Relaxed crystal structures

Pr2NiMnO6 (P21/c), relaxed in r2SCAN:
{"group": "P2_1/n", "cell": {"a": 5.456, "b": 5.458, "c": 7.699, "beta": 90.12}, "sites": [["Ni", "2a", 0, 0, 0], ["Mn", "2d", 0, 0, 0.5], ["Pr", "4e", 0.4924, 0.0352, 0.7497], ["O", "4e", 0.7282, 0.2125, 0.462], ["O", "4e", 0.7889, 0.7262, 0.4613], ["O", "4e", 0.071, 0.0108, 0.258]]}

Pr2MgIrO6 (P21/c), relaxed in r2SCAN:
{"group": "P2_1/n", "cell": {"a": 5.52, "b": 5.705, "c": 7.812, "beta": 89.67}, "sites": [["Mg", "2a", 0, 0, 0], ["Ir", "2d", 0, 0, 0.5], ["Pr", "4e", 0.4844, 0.0549, 0.7485], ["O", "4e", 0.704, 0.2083, 0.4512], ["O", "4e", 0.801, 0.7123, 0.4542], ["O", "4e", 0.0873, 0.0213, 0.2529]]}

Pr2FeCrO6 (P21/c), relaxed in r2SCAN:
{"group": "P2_1/n", "cell": {"a": 5.48, "b": 5.553, "c": 7.775, "beta": 90.04}, "sites": [["Fe", "2a", 0, 0, 0], ["Cr", "2d", 0, 0, 0.5], ["Pr", "4e", 0.4903, 0.0427, 0.75], ["O", "4e", 0.7157, 0.2106, 0.4582], ["O", "4e", 0.7902, 0.7156, 0.458], ["O", "4e", 0.0781, 0.0169, 0.2526]]}

Pr2CoCrO6 (P21/c), relaxed in r2SCAN:
{"group": "P2_1/n", "cell": {"a": 5.435, "b": 5.419, "c": 7.663, "beta": 89.88}, "sites": [["Co", "2a", 0, 0, 0], ["Cr", "2d", 0, 0, 0.5], ["Pr", "4e", 0.4931, 0.0322, 0.7495], ["O", "4e", 0.7179, 0.223, 0.4624], ["O", "4e", 0.7761, 0.718, 0.4625], ["O", "4e", 0.0695, 0.0092, 0.2472]]}

Pr2CoAlO6 (R-3), relaxed in r2SCAN:
{"group": "R-3", "cell": {"a": 5.368, "c": 12.932}, "sites": [["Co", "3a", 0, 0, 0], ["Al", "3b", 0, 0, 0.5], ["Pr", "6c", 0, 0, 0.2496], ["O", "18f", 0.546, -0.0021, 0.2496]]}

Pr2NiSiO6 (R-3), relaxed in r2SCAN:
{"group": "R-3", "cell": {"a": 5.408, "c": 12.932}, "sites": [["Ni", "3a", 0, 0, 0], ["Si", "3b", 0, 0, 0.5], ["Pr", "6c", 0, 0, 0.2504], ["O", "18f", 0.5408, -0.0252, 0.2459]]}

Pr2AlRhO6 (R-3), relaxed in r2SCAN:
{"group": "R-3", "cell": {"a": 5.539, "c": 12.983}, "sites": [["Rh", "3a", 0, 0, 0], ["Al", "3b", 0, 0, 0.5], ["Pr", "6c", 0, 0, 0.2503], ["O", "18f", 0.5617, -0.0163, 0.2488]]}

Pr2NiCoO6 (R-3), relaxed in r2SCAN:
{"group": "R-3", "cell": {"a": 5.472, "c": 12.927}, "sites": [["Co", "3a", 0, 0, 0], ["Ni", "3b", 0, 0, 0.5], ["Pr", "6c", 0, 0, 0.2492], ["O", "18f", 0.5673, 0.0116, 0.2507]]}

Pr2CoAlO6 (C2/m), no spin, relaxed in r2SCAN:
{"group": "C2/m", "cell": {"a": 9.247, "b": 5.314, "c": 5.382, "beta": 125.55}, "sites": [["Pr", "4i", 0.2506, 0, 0.7536], ["Co", "2a", 0, 0, 0], ["Al", "2d", 0, 0.5, 0.5], ["O", "4i", 0.2516, 0, 0.3071], ["O", "8j", 0.0296, 0.2511, 0.7781]]}

Pr2BeMnO6 (R-3), relaxed in r2SCAN:
{"group": "R-3", "cell": {"a": 5.305, "c": 12.861}, "sites": [["Be", "3a", 0, 0, 0], ["Mn", "3b", 0, 0, 0.5], ["Pr", "6c", 0, 0, 0.2497], ["O", "18f", 0.5369, 0.0016, 0.2506]]}

Pr2AlCrO6 (R-3), relaxed in r2SCAN:
{"group": "R-3", "cell": {"a": 5.441, "c": 13.075}, "sites": [["Cr", "3a", 0, 0, 0], ["Al", "3b", 0, 0, 0.5], ["Pr", "6c", 0, 0, 0.2502], ["O", "18f", 0.5522, -0.0075, 0.2488]]}

Pr2CoAlO6 (C2/m), relaxed in r2SCAN:
{"group": "C2/m", "cell": {"a": 9.247, "b": 5.313, "c": 5.383, "beta": 125.55}, "sites": [["Pr", "4i", 0.2505, 0, 0.7536], ["Co", "2a", 0, 0, 0], ["Al", "2d", 0, 0.5, 0.5], ["O", "4i", 0.2516, 0, 0.3071], ["O", "8j", 0.0296, 0.2511, 0.7781]]}

Pr2CoAlO6 (P21/c), relaxed in r2SCAN:
{"group": "P2_1/c", "cell": {"a": 7.595, "b": 5.353, "c": 5.306, "beta": 91.14}, "sites": [["Pr", "4e", 0.2499, 0.0003, 0.4906], ["Co", "2a", 0, 0, 0], ["Al", "2b", 0.5, 0, 0], ["O", "4e", 0.0252, 0.7116, 0.2114], ["O", "4e", 0.25, 0.0441, 0.0001], ["O", "4e", 0.4804, 0.7309, 0.7688]]}

Pr2CoAlO6 (P2/c), relaxed in r2SCAN:
{"group": "P2/c", "cell": {"a": 5.318, "b": 5.391, "c": 7.513, "beta": 90.53}, "sites": [["Pr", "2e", 0, 0.4935, 0.25], ["Pr", "2f", 0.5, 0.9987, 0.25], ["Co", "2a", 0, 0, 0], ["Al", "2b", 0.5, 0.5, 0], ["O", "2e", 0, 0.9342, 0.25], ["O", "2f", 0.5, 0.5483, 0.25], ["O", "4g", 0.2409, 0.2612, 0.0285], ["O", "4g", 0.2621, 0.2397, 0.471]]}
